Relaxed structures from a DFT study of these cases:
- (ethylcyclopentadienyl)(pyrrolyl)ruthenium adsorbed on amorphous SiO2 with 4.1 OH per nm²
- the reaction O-H* + Ru(EtCp)(NC4H4) → O-Ru(EtCp)* + pyrrole (Ru(EtCp)(NC4H4) = (ethylcyclopentadienyl)(pyrrolyl)ruthenium) on amorphous SiO2 with 4.1 OH per nm²
- the reaction O-H* + Ru(EtCp)(NC4H4) → O-Ru(NC4H4)* + EtCpH (Ru(EtCp)(NC4H4) = (ethylcyclopentadienyl)(pyrrolyl)ruthenium) on amorphous SiO2 with 4.1 OH per nm²

They can include metastable forms and reference structures, such as a clean host or a free molecule. Learned potentials proposed many of the starting structures, and made any amorphous part.

A slab (C11H25NO60RuSi29), relaxed in r2SCAN+rVV10 with the first 34 atoms held:
127
Lattice="12.0481 0 0 -0.1842 12.0409 0 0 0 32.5" pbc="T T F"
H 6.495 8.504 6
H 1.397 2.37 6.221
H 5.891 4.253 6.189
H 11.44 11.547 6.236
O 0.269 11.59 6.618
O 0.771 2.226 6.933
O 8.161 3.645 7.092
H 10.634 4.226 7.212
Si 6.606 3.958 7.436
Si 6.571 8.685 7.449
Si 0.771 0.764 7.654
O 7.192 10.182 7.744
H 2.94 4.14 7.884
Si 9.444 3.98 8.027
O 5.941 2.668 8.148
O 7.549 7.546 8.092
O 5.076 8.57 8.086
O 2.237 0.405 8.21
O 6.488 5.182 8.481
O 9.145 0.083 8.704
O 11.695 0.874 8.784
O 9.067 5.368 8.81
O 3.884 10.753 8.875
O 9.703 2.679 8.951
Si 7.654 6.183 8.968
Si 7.948 10.878 9
Si 3.326 0.06 9.346
Si 10.2 1.178 9.301
Si 4.285 9.267 9.312
O 8.806 9.659 9.647
O 2.968 8.441 9.835
O 6.863 11.426 10.101
O 5.329 9.28 10.562
O 2.308 11.819 10.685
Si 3.022 4.294 9.326
O 3.026 5.89 9.452
O 4.471 1.164 9.661
Si 5.368 2.513 9.669
O 4.388 3.746 9.991
O 1.811 3.583 10.142
O 7.325 6.41 10.539
Si 2.849 7.016 10.564
O 6.536 2.622 10.801
O 10.363 1.102 10.902
Si 9.197 9.471 11.215
O 1.399 6.76 11.253
O 10.686 9.988 11.498
O 11.739 3.286 11.552
O 4.128 7.032 11.577
Si 1.307 3.306 11.657
O 9.003 7.957 11.708
Si 7.112 11.497 11.705
O 9.05 3.189 11.767
Si 10.459 2.371 11.914
Si 4.966 8.398 11.909
O 7.98 0.867 12.024
Si 7.619 2.439 11.997
Si 7.665 7.075 11.968
Si 2.007 0.273 12.143
O 8.173 10.356 12.1
O 1.947 1.91 12.219
O 0.337 11.768 12.386
O 6.408 7.982 12.489
O 1.732 4.564 12.628
Si 1.192 6.111 12.732
O 5.872 11.355 12.737
Si 11.415 10.564 12.819
O 3.994 9.263 12.86
O 7.964 6.058 13.181
O 2.772 11.624 13.267
O 10.725 1.837 13.406
O 11.755 6.088 13.378
O 0.204 9.308 13.397
O 7.131 2.768 13.504
O 1.98 7.199 13.66
H 4.992 5.781 13.853
O 10.331 11.217 13.854
Si 3.379 10.279 13.959
Si 1.177 8.445 14.367
Si 5.954 11.313 14.388
Si 10.306 0.686 14.463
H 4.08 4.435 14.546
H 8.034 10.497 14.572
H 1.954 3.363 14.69
Si 8.308 6.487 14.728
O 9.778 7.189 14.73
O 8.75 0.961 14.802
C 4.793 5.23 14.773
Si 7.395 1.878 14.864
Si 11.247 6.542 14.884
O 2.294 9.491 14.877
O 7.138 10.306 14.876
O 4.572 10.708 14.945
O 6.222 0.767 14.968
H 5.725 4.753 15.081
H 7.137 8.401 15.122
O 7.209 7.465 15.367
O 0.22 7.701 15.445
H 3.351 6.652 15.5
O 8.414 5.146 15.649
C 1.817 2.949 15.676
O 11.253 0.737 15.764
H 3.412 1.403 15.927
H 9.342 4.996 15.931
O 11.11 5.289 15.88
C 4.256 6.158 15.854
H 7.656 3.738 16.023
H 4.993 6.945 16.04
H 11.509 1.593 16.118
H 11.809 4.577 16.099
O 7.336 2.817 16.155
C 2.549 1.918 16.321
N 0.759 3.369 16.476
C 3.953 5.492 17.154
H 5.521 3.897 17.357
Ru 2.636 3.78 17.499
C 1.918 1.702 17.578
C 0.834 2.619 17.652
C 4.679 4.426 17.779
H 2.161 6.627 17.855
C 2.902 5.865 18.051
H 2.196 0.977 18.325
H 0.091 2.734 18.425
C 4.082 4.159 19.051
C 2.983 5.054 19.222
H 4.406 3.408 19.755
H 2.327 5.102 20.078

A slab (C11H25NO60RuSi29), relaxed in r2SCAN+rVV10 with the first 34 atoms held:
127
Lattice="12.0481 0 0 -0.1842 12.0409 0 0 0 32.5" pbc="T T F"
H 6.495 8.504 6
H 1.397 2.37 6.221
H 5.891 4.253 6.189
H 11.44 11.547 6.236
O 0.269 11.59 6.618
O 0.771 2.226 6.933
O 8.161 3.645 7.092
H 10.634 4.226 7.212
Si 6.606 3.958 7.436
Si 6.571 8.685 7.449
Si 0.771 0.764 7.654
O 7.192 10.182 7.744
H 2.94 4.14 7.884
Si 9.444 3.98 8.027
O 5.941 2.668 8.148
O 7.549 7.546 8.092
O 5.076 8.57 8.086
O 2.237 0.405 8.21
O 6.488 5.182 8.481
O 9.145 0.083 8.704
O 11.695 0.874 8.784
O 9.067 5.368 8.81
O 3.884 10.753 8.875
O 9.703 2.679 8.951
Si 7.654 6.183 8.968
Si 7.948 10.878 9
Si 3.326 0.06 9.346
Si 10.2 1.178 9.301
Si 4.285 9.267 9.312
O 8.806 9.659 9.647
O 2.968 8.441 9.835
O 6.863 11.426 10.101
O 5.329 9.28 10.562
O 2.308 11.819 10.685
Si 3.011 4.293 9.327
O 3.007 5.888 9.465
O 4.471 1.163 9.661
Si 5.363 2.515 9.668
O 4.379 3.744 9.99
O 1.796 3.577 10.128
O 7.319 6.419 10.535
Si 2.844 7.022 10.572
O 6.525 2.617 10.809
O 10.345 1.098 10.903
Si 9.192 9.471 11.217
O 1.395 6.805 11.267
O 11.72 3.282 11.541
O 10.673 10.002 11.511
Si 1.289 3.315 11.646
O 4.128 7.029 11.578
O 8.997 7.958 11.715
Si 7.103 11.49 11.705
O 9.031 3.181 11.783
Si 10.445 2.369 11.913
Si 4.96 8.398 11.91
O 7.961 0.86 12.049
Si 7.6 2.433 12.012
Si 7.656 7.075 11.968
Si 2.001 0.28 12.136
O 8.168 10.356 12.105
O 1.937 1.914 12.194
O 0.328 11.782 12.382
O 6.403 7.985 12.496
O 1.696 4.586 12.597
Si 1.172 6.129 12.732
O 5.859 11.327 12.728
O 3.973 9.265 12.847
Si 11.413 10.578 12.826
O 7.95 6.032 13.159
O 11.717 6.145 13.342
O 2.759 11.632 13.271
O 10.723 1.837 13.405
O 0.208 9.321 13.387
O 7.099 2.761 13.517
O 1.967 7.185 13.695
O 10.348 11.238 13.884
Si 3.363 10.277 13.952
H 3.947 2.402 14.388
Si 1.162 8.445 14.37
Si 5.95 11.271 14.377
Si 10.299 0.707 14.481
H 8.003 10.371 14.495
Si 8.279 6.402 14.723
O 8.758 1.012 14.845
H 1.256 2.152 14.835
O 9.72 7.164 14.754
Si 7.364 1.873 14.88
C 3.31 3.089 14.922
Si 11.212 6.56 14.86
O 2.28 9.492 14.877
O 7.12 10.249 14.863
O 4.562 10.688 14.94
O 6.232 0.722 14.958
C 1.919 2.936 15.166
H 7.006 8.219 15.165
O 7.121 7.287 15.398
O 0.167 7.731 15.433
C 3.69 4.322 15.523
H 4.673 4.765 15.538
O 8.444 5.029 15.583
O 11.266 0.786 15.777
O 11.155 5.267 15.823
N 1.426 4.025 15.874
H -0.043 4.702 15.914
H 9.374 4.885 15.858
H 7.565 3.7 16.08
C 2.513 4.86 16.106
O 7.22 2.788 16.182
H 11.287 1.594 16.296
H 2.406 11.652 16.496
H 2.38 5.801 16.618
Ru 2.92 2.955 17.069
H 4.927 0.913 17.302
H 0.941 11.953 17.404
C 2.02 11.816 17.504
C 4.185 1.425 17.898
H 1.856 9.698 17.938
C 2.819 1.019 18.058
H 3.395 10.414 18.43
C 2.32 10.589 18.365
C 4.389 2.641 18.621
H 5.314 3.193 18.667
C 2.188 2.003 18.884
H 1.149 1.992 19.184
C 3.149 3.001 19.233
H 1.939 10.72 19.38
H 2.972 3.87 19.847

A slab (C11H25NO60RuSi29), relaxed in r2SCAN+rVV10 with the first 34 atoms held:
127
Lattice="12.0481 0 0 -0.1842 12.0409 0 0 0 32.5" pbc="T T F"
H 6.495 8.504 6
H 1.397 2.37 6.221
H 5.891 4.253 6.189
H 11.44 11.547 6.236
O 0.269 11.59 6.618
O 0.771 2.226 6.933
O 8.161 3.645 7.092
H 10.634 4.226 7.212
Si 6.606 3.958 7.436
Si 6.571 8.685 7.449
Si 0.771 0.764 7.654
O 7.192 10.182 7.744
H 2.94 4.14 7.884
Si 9.444 3.98 8.027
O 5.941 2.668 8.148
O 7.549 7.546 8.092
O 5.076 8.57 8.086
O 2.237 0.405 8.21
O 6.488 5.182 8.481
O 9.145 0.083 8.704
O 11.695 0.874 8.784
O 9.067 5.368 8.81
O 3.884 10.753 8.875
O 9.703 2.679 8.951
Si 7.654 6.183 8.968
Si 7.948 10.878 9
Si 3.326 0.06 9.346
Si 10.2 1.178 9.301
Si 4.285 9.267 9.312
O 8.806 9.659 9.647
O 2.968 8.441 9.835
O 6.863 11.426 10.101
O 5.329 9.28 10.562
O 2.308 11.819 10.685
Si 3.018 4.3 9.328
O 3.028 5.896 9.451
O 4.472 1.163 9.66
Si 5.366 2.514 9.67
O 4.383 3.745 9.989
O 1.803 3.61 10.153
O 7.321 6.421 10.536
Si 2.852 7.018 10.569
O 6.527 2.623 10.812
O 10.35 1.098 10.902
Si 9.196 9.472 11.215
O 1.407 6.774 11.265
O 11.725 3.284 11.543
O 10.68 10.003 11.492
O 4.132 7.029 11.579
Si 1.293 3.323 11.666
O 8.999 7.96 11.719
Si 7.108 11.491 11.704
O 9.04 3.182 11.778
Si 10.452 2.368 11.914
Si 4.959 8.401 11.911
O 7.968 0.861 12.033
Si 7.609 2.433 12.01
Si 7.654 7.08 11.967
Si 2.01 0.292 12.137
O 8.177 10.359 12.105
O 1.95 1.926 12.205
O 0.33 11.804 12.362
O 6.404 7.993 12.495
O 1.684 4.577 12.65
Si 1.175 6.129 12.742
O 5.868 11.324 12.729
O 3.968 9.263 12.845
Si 11.432 10.585 12.797
O 7.934 6.038 13.166
O 11.711 6.165 13.343
O 0.254 9.335 13.33
O 2.767 11.634 13.262
O 10.729 1.834 13.403
O 7.131 2.749 13.525
O 1.961 7.196 13.693
Si 3.371 10.287 13.949
O 10.376 11.22 13.877
H 3.004 2.886 14.367
Si 1.177 8.472 14.351
Si 5.961 11.266 14.38
Si 10.32 0.699 14.469
H 8.007 10.367 14.466
Si 8.25 6.432 14.725
O 9.698 7.183 14.741
O 8.761 0.932 14.81
Si 11.203 6.63 14.837
Si 7.398 1.839 14.874
O 2.283 9.516 14.881
O 7.133 10.239 14.854
O 4.575 10.675 14.936
O 6.243 0.714 14.963
H 4.674 5.63 15.136
H 4.539 2.904 15.21
H 7.005 8.273 15.155
C 3.457 2.939 15.363
O 7.104 7.338 15.388
O 0.134 7.809 15.404
O 8.4 5.076 15.616
O 11.278 0.945 15.749
H 3.396 0.817 15.771
C 3.81 5.494 15.771
H 9.312 4.91 15.913
O 11.157 5.359 15.852
C 3.119 4.258 15.984
H 7.574 3.687 16.055
H 1.92 1.669 16.227
C 3.01 1.743 16.195
O 7.314 2.752 16.18
H -0.049 4.999 16.167
H 11.246 0.337 16.489
C 3.183 6.515 16.55
H 3.486 7.551 16.599
C 2.048 4.531 16.905
H 3.377 1.829 17.22
H 1.384 3.788 17.327
C 2.087 5.924 17.254
Ru 3.933 4.98 17.87
H 1.413 6.434 17.925
H 6.852 5.207 17.961
H 5.728 2.725 18.18
C 6.008 4.924 18.57
C 5.416 3.631 18.675
C 5.255 5.769 19.435
N 4.347 3.641 19.55
H 5.415 6.819 19.621
C 4.249 4.941 20.009
H 3.498 5.21 20.736

A slab (C11H25NO60RuSi29), relaxed in r2SCAN+rVV10 with the first 34 atoms held:
127
Lattice="12.0481 0 0 -0.1842 12.0409 0 0 0 32.5" pbc="T T F"
H 6.495 8.504 6
H 1.397 2.37 6.221
H 5.891 4.253 6.189
H 11.44 11.547 6.236
O 0.269 11.59 6.618
O 0.771 2.226 6.933
O 8.161 3.645 7.092
H 10.634 4.226 7.212
Si 6.606 3.958 7.436
Si 6.571 8.685 7.449
Si 0.771 0.764 7.654
O 7.192 10.182 7.744
H 2.94 4.14 7.884
Si 9.444 3.98 8.027
O 5.941 2.668 8.148
O 7.549 7.546 8.092
O 5.076 8.57 8.086
O 2.237 0.405 8.21
O 6.488 5.182 8.481
O 9.145 0.083 8.704
O 11.695 0.874 8.784
O 9.067 5.368 8.81
O 3.884 10.753 8.875
O 9.703 2.679 8.951
Si 7.654 6.183 8.968
Si 7.948 10.878 9
Si 3.326 0.06 9.346
Si 10.2 1.178 9.301
Si 4.285 9.267 9.312
O 8.806 9.659 9.647
O 2.968 8.441 9.835
O 6.863 11.426 10.101
O 5.329 9.28 10.562
O 2.308 11.819 10.685
Si 3.023 4.298 9.324
O 3.037 5.893 9.455
O 4.473 1.162 9.661
Si 5.368 2.513 9.672
O 4.383 3.742 9.992
O 1.801 3.594 10.128
O 7.32 6.415 10.538
Si 2.846 7.019 10.566
O 6.523 2.623 10.821
O 10.352 1.098 10.902
O 1.389 6.773 11.237
Si 9.189 9.468 11.216
O 11.723 3.284 11.531
O 10.675 9.997 11.49
Si 1.289 3.319 11.639
O 4.116 7.036 11.591
O 8.995 7.955 11.714
Si 7.108 11.492 11.707
O 9.04 3.186 11.773
Si 10.449 2.369 11.91
Si 4.959 8.404 11.913
O 7.976 0.862 12.024
Si 7.613 2.432 12.012
Si 7.654 7.074 11.972
Si 2 0.286 12.133
O 8.169 10.354 12.104
O 1.941 1.924 12.201
O 0.323 11.794 12.352
O 6.4 7.987 12.493
O 1.69 4.578 12.613
Si 1.155 6.125 12.712
O 5.869 11.351 12.741
Si 11.428 10.574 12.795
O 3.981 9.277 12.852
O 7.935 6.043 13.177
O 11.705 6.143 13.324
O 0.241 9.323 13.336
O 2.747 11.634 13.271
O 10.728 1.839 13.402
O 7.149 2.74 13.535
O 1.953 7.195 13.655
O 10.382 11.211 13.874
Si 3.362 10.287 13.955
H 3.798 5.875 14.212
Si 1.164 8.454 14.345
Si 5.95 11.293 14.394
Si 10.341 0.681 14.466
H 1.682 2.717 14.459
H 8.011 10.439 14.606
Si 8.269 6.447 14.735
O 9.723 7.188 14.733
O 8.775 0.896 14.791
Si 11.209 6.571 14.842
Si 7.438 1.83 14.883
O 2.283 9.489 14.874
O 7.105 10.255 14.88
O 4.552 10.718 14.943
O 6.25 0.738 14.989
H 5.588 4.064 15.007
C 4.071 5.672 15.233
H 7.036 8.302 15.154
O 7.14 7.371 15.4
O 0.166 7.744 15.404
C 1.825 2.765 15.524
O 8.433 5.091 15.625
C 5.033 4.719 15.658
O 11.292 0.789 15.764
O 11.135 5.288 15.81
H 9.372 4.947 15.872
H 3.456 1.307 15.984
H 11.914 4.639 15.955
H 11.538 1.66 16.089
H 7.706 3.684 16.052
O 7.439 2.747 16.188
C 2.728 2.025 16.329
N 1.018 3.577 16.315
C 3.559 6.32 16.397
H 2.806 7.094 16.425
Ru 3.12 4.183 16.521
C 5.118 4.775 17.082
C 4.211 5.782 17.548
C 1.434 3.379 17.627
C 2.478 2.419 17.673
H 5.762 4.161 17.689
H 0.932 3.88 18.439
H 2.97 2.051 18.558
C 4.024 6.252 18.954
H 3.039 6.719 19.037
H 4.756 7.046 19.144
H 3.447 4.368 19.846
H 5.171 4.714 19.976
C 4.177 5.163 20.007
H 4.029 5.568 21.009

A slab (C11H25NO60RuSi29), relaxed in r2SCAN+rVV10 with the first 34 atoms held:
127
Lattice="12.0481 0 0 -0.1842 12.0409 0 0 0 32.5" pbc="T T F"
H 6.495 8.504 6
H 1.397 2.37 6.221
H 5.891 4.253 6.189
H 11.44 11.547 6.236
O 0.269 11.59 6.618
O 0.771 2.226 6.933
O 8.161 3.645 7.092
H 10.634 4.226 7.212
Si 6.606 3.958 7.436
Si 6.571 8.685 7.449
Si 0.771 0.764 7.654
O 7.192 10.182 7.744
H 2.94 4.14 7.884
Si 9.444 3.98 8.027
O 5.941 2.668 8.148
O 7.549 7.546 8.092
O 5.076 8.57 8.086
O 2.237 0.405 8.21
O 6.488 5.182 8.481
O 9.145 0.083 8.704
O 11.695 0.874 8.784
O 9.067 5.368 8.81
O 3.884 10.753 8.875
O 9.703 2.679 8.951
Si 7.654 6.183 8.968
Si 7.948 10.878 9
Si 3.326 0.06 9.346
Si 10.2 1.178 9.301
Si 4.285 9.267 9.312
O 8.806 9.659 9.647
O 2.968 8.441 9.835
O 6.863 11.426 10.101
O 5.329 9.28 10.562
O 2.308 11.819 10.685
Si 3.031 4.333 9.306
O 3.141 5.93 9.395
O 4.469 1.16 9.654
Si 5.341 2.517 9.652
O 4.373 3.746 10.003
O 1.794 3.621 10.056
O 7.349 6.42 10.551
Si 2.922 6.995 10.571
O 6.507 2.611 10.78
O 10.316 1.118 10.914
Si 9.193 9.506 11.223
O 11.691 3.319 11.354
O 1.62 6.527 11.367
Si 1.258 3.332 11.561
O 4.221 7.057 11.566
O 10.656 10.059 11.587
O 8.992 3.246 11.678
O 9.032 7.988 11.708
Si 7.099 11.533 11.701
Si 10.424 2.469 11.827
Si 5.001 8.434 11.931
Si 7.589 2.48 11.965
Si 7.696 7.104 11.97
Si 1.98 0.304 12.113
O 7.947 0.907 12.083
O 1.891 1.917 12.106
O 8.14 10.375 12.095
O 0.31 11.824 12.427
O 6.451 8.016 12.511
O 1.689 4.439 12.607
O 5.841 11.399 12.711
H 4.117 4.429 12.779
O 4.038 9.28 12.918
Si 11.24 10.788 12.908
Si 1.522 6.09 12.989
O 8.051 6.113 13.198
O 2.797 11.692 13.22
O 1.566 7.766 13.348
O 10.691 2.109 13.377
O 7.076 2.904 13.446
C 4.153 5.029 13.671
O 10.083 11.568 13.759
O 0.15 5.813 13.901
O 11.839 9.697 13.91
Si 3.381 10.353 13.946
N 3.091 5.876 14.01
Si 10.228 1.004 14.446
Si 0.986 8.757 14.435
Si 5.943 11.412 14.358
H 6.148 4.718 14.537
H 8.051 10.67 14.46
C 5.204 5.224 14.586
Si 8.5 6.55 14.71
O 10.018 7.114 14.697
H 2.829 1.704 14.795
Si 7.287 2.073 14.847
O 6.194 0.885 14.9
O 8.728 1.33 14.922
O 2.225 9.709 14.885
O 7.188 10.484 14.855
O 4.58 10.79 14.938
H 7.338 8.509 15.045
Si 11.477 6.569 15.125
C 3.469 6.568 15.169
H 0.753 3.251 15.427
O 7.495 7.614 15.378
C 4.775 6.186 15.537
C 2.773 2.359 15.65
Ru 3.389 4.449 15.601
H 2.83 7.306 15.618
O 0.337 7.838 15.625
O 11.276 1.113 15.677
O 8.484 5.212 15.657
C 1.667 3.185 16.001
O 7.043 3.018 16.118
H 7.502 3.882 16.081
H 9.335 5.094 16.115
H 11.27 0.437 16.356
O 11.184 5.521 16.354
H 5.346 6.579 16.361
H 11.826 4.818 16.48
H 4.781 2.128 16.609
C 3.803 2.582 16.609
C 2.009 3.907 17.189
C 3.342 3.54 17.569
H 1.394 4.618 17.722
H 5.174 3.965 18.521
H 3.839 6.131 18.462
C 4.109 4.003 18.766
C 3.724 5.392 19.257
H 3.957 3.276 19.573
H 2.687 5.425 19.595
H 4.352 5.693 20.096

A slab (C11H25NO60RuSi29), relaxed in r2SCAN+rVV10 with the first 34 atoms held:
127
Lattice="12.0481 0 0 -0.1842 12.0409 0 0 0 32.5" pbc="T T F"
H 6.495 8.504 6
H 1.397 2.37 6.221
H 5.891 4.253 6.189
H 11.44 11.547 6.236
O 0.269 11.59 6.618
O 0.771 2.226 6.933
O 8.161 3.645 7.092
H 10.634 4.226 7.212
Si 6.606 3.958 7.436
Si 6.571 8.685 7.449
Si 0.771 0.764 7.654
O 7.192 10.182 7.744
H 2.94 4.14 7.884
Si 9.444 3.98 8.027
O 5.941 2.668 8.148
O 7.549 7.546 8.092
O 5.076 8.57 8.086
O 2.237 0.405 8.21
O 6.488 5.182 8.481
O 9.145 0.083 8.704
O 11.695 0.874 8.784
O 9.067 5.368 8.81
O 3.884 10.753 8.875
O 9.703 2.679 8.951
Si 7.654 6.183 8.968
Si 7.948 10.878 9
Si 3.326 0.06 9.346
Si 10.2 1.178 9.301
Si 4.285 9.267 9.312
O 8.806 9.659 9.647
O 2.968 8.441 9.835
O 6.863 11.426 10.101
O 5.329 9.28 10.562
O 2.308 11.819 10.685
Si 3.014 4.294 9.33
O 3.01 5.89 9.463
O 4.471 1.164 9.661
Si 5.366 2.515 9.67
O 4.384 3.747 9.988
O 1.805 3.588 10.151
O 7.32 6.42 10.535
Si 2.847 7.021 10.574
O 6.529 2.624 10.81
O 10.356 1.099 10.902
Si 9.197 9.471 11.214
O 1.403 6.79 11.279
O 10.683 9.997 11.491
O 11.731 3.282 11.555
O 4.131 7.03 11.58
Si 1.299 3.316 11.668
O 9.001 7.959 11.715
Si 7.11 11.492 11.704
O 9.044 3.182 11.783
Si 10.456 2.365 11.917
Si 4.962 8.4 11.911
O 7.974 0.861 12.027
Si 7.612 2.433 12.008
Si 7.656 7.08 11.966
Si 2.013 0.286 12.139
O 8.179 10.36 12.104
O 1.951 1.919 12.217
O 0.338 11.785 12.375
O 6.407 7.994 12.493
O 1.701 4.578 12.634
Si 1.181 6.123 12.748
O 5.87 11.334 12.732
O 3.973 9.263 12.85
Si 11.435 10.566 12.801
O 7.942 6.042 13.164
O 0.244 9.309 13.34
O 2.773 11.636 13.266
O 10.732 1.822 13.405
O 11.723 6.145 13.361
O 7.127 2.744 13.521
O 1.973 7.181 13.708
O 10.377 11.202 13.88
Si 3.372 10.286 13.951
Si 1.182 8.458 14.36
Si 5.96 11.275 14.383
Si 10.319 0.682 14.465
H 8.005 10.371 14.479
Si 8.258 6.442 14.723
O 9.709 7.193 14.738
O 8.762 0.928 14.801
Si 7.402 1.844 14.873
H 3.96 3.548 14.941
Si 11.205 6.617 14.851
O 2.278 9.519 14.877
O 7.126 10.24 14.854
O 4.573 10.683 14.94
O 6.245 0.72 14.975
H 1.667 2.106 14.974
H 7.01 8.288 15.14
H 3.906 6.936 15.39
O 7.117 7.356 15.38
O 0.156 7.783 15.422
C 3.143 3.665 15.639
O 8.4 5.084 15.609
O 11.276 0.919 15.749
C 1.939 2.896 15.656
H 9.31 4.934 15.922
O 11.117 5.357 15.869
H 7.601 3.695 16.062
H 11.911 4.85 16.111
O 7.336 2.758 16.177
H 11.429 0.21 16.374
C 3.9 6.979 16.481
C 1.133 3.364 16.748
C 3.11 4.602 16.722
H 5.137 5.228 16.74
H 2.926 7.358 16.801
H 4.664 7.691 16.795
H 0.177 2.955 17.039
H 3.779 11.899 16.957
C 4.166 5.597 17.08
C 1.857 4.421 17.402
Ru 2.986 2.583 17.523
H 5.765 1.803 17.642
C 3.869 0.58 17.752
C 4.813 1.587 18.102
H 4.227 5.669 18.169
H 1.528 4.976 18.269
H 1.899 0.116 18.73
C 2.793 0.717 18.673
N 4.376 2.329 19.184
C 3.145 1.802 19.527
H 2.597 2.191 20.371

A slab (C7H20O60RuSi29), relaxed in r2SCAN+rVV10 with the first 34 atoms held:
117
Lattice="12.0481 0 0 -0.1842 12.0409 0 0 0 32.5" pbc="T T F"
H 6.495 8.504 6
H 1.397 2.37 6.221
H 5.891 4.253 6.189
H 11.44 11.547 6.236
O 0.269 11.591 6.618
O 0.771 2.226 6.933
O 8.161 3.645 7.092
H 10.633 4.226 7.212
Si 6.606 3.958 7.436
Si 6.571 8.685 7.449
Si 0.771 0.764 7.654
O 7.192 10.182 7.744
H 2.94 4.14 7.884
Si 9.444 3.98 8.027
O 5.941 2.668 8.148
O 7.549 7.546 8.092
O 5.076 8.57 8.086
O 2.237 0.405 8.21
O 6.488 5.182 8.481
O 9.145 0.083 8.704
O 11.695 0.874 8.784
O 9.067 5.368 8.81
O 3.884 10.753 8.875
O 9.703 2.679 8.951
Si 7.654 6.183 8.968
Si 7.948 10.878 9.001
Si 3.326 0.06 9.347
Si 10.2 1.178 9.301
Si 4.285 9.267 9.312
O 8.806 9.659 9.647
O 2.968 8.441 9.835
O 6.863 11.426 10.101
O 5.329 9.28 10.562
O 2.308 11.819 10.685
Si 3.02 4.295 9.33
O 3.021 5.891 9.454
O 4.47 1.164 9.66
Si 5.367 2.513 9.669
O 4.389 3.747 9.991
O 1.813 3.592 10.156
O 7.313 6.423 10.532
Si 2.848 7.018 10.567
O 6.525 2.609 10.816
O 10.338 1.089 10.902
Si 9.196 9.464 11.215
O 1.401 6.779 11.261
O 11.725 3.268 11.527
O 10.679 9.994 11.501
O 4.133 7.031 11.572
Si 1.291 3.313 11.666
O 8.996 7.952 11.715
Si 7.106 11.481 11.704
O 9.035 3.174 11.769
Si 10.447 2.363 11.908
Si 4.964 8.4 11.91
Si 7.606 2.429 12.016
Si 7.655 7.068 11.968
Si 2.003 0.284 12.139
O 7.951 0.852 12.069
O 8.177 10.353 12.103
O 1.952 1.92 12.223
O 0.323 11.796 12.362
O 6.404 7.983 12.499
O 1.671 4.576 12.642
Si 1.153 6.129 12.733
O 5.855 11.288 12.712
Si 11.419 10.584 12.81
O 3.974 9.252 12.857
O 7.937 6.009 13.144
O 11.695 6.171 13.327
O 2.755 11.621 13.269
O 10.724 1.838 13.399
O 0.233 9.339 13.364
O 7.134 2.765 13.529
H 4.076 4.354 13.736
O 1.953 7.186 13.692
H 4.499 6.052 13.905
O 10.353 11.235 13.871
Si 3.361 10.272 13.956
C 4.504 5.092 14.417
Si 1.156 8.455 14.365
Si 5.962 11.24 14.359
Si 10.334 0.705 14.481
H 7.997 10.305 14.46
H 5.542 4.812 14.605
Si 8.269 6.334 14.72
O 9.688 7.141 14.745
O 6.275 0.696 14.912
O 8.804 1.024 14.887
Si 7.4 1.858 14.88
Si 11.195 6.575 14.853
O 2.283 9.488 14.886
O 7.119 10.209 14.851
O 4.563 10.693 14.939
H 3.846 2.289 14.968
H 7 8.142 15.192
O 7.105 7.208 15.417
O 0.14 7.756 15.414
O 8.561 4.983 15.546
H 2.672 5.433 15.512
C 3.72 5.181 15.719
O 11.331 0.767 15.752
H 7.943 4.25 15.773
O 11.29 5.298 15.837
C 3.813 2.577 16.009
H 10.413 4.9 15.975
H 11.414 1.598 16.224
O 7.262 2.802 16.169
H 4.113 5.996 16.335
C 3.744 3.925 16.52
H 3.994 0.606 17.069
C 3.889 1.68 17.128
Ru 5.515 2.985 17.11
C 3.746 3.833 17.954
C 3.838 2.467 18.328
H 3.749 4.677 18.628
H 3.914 2.087 19.335
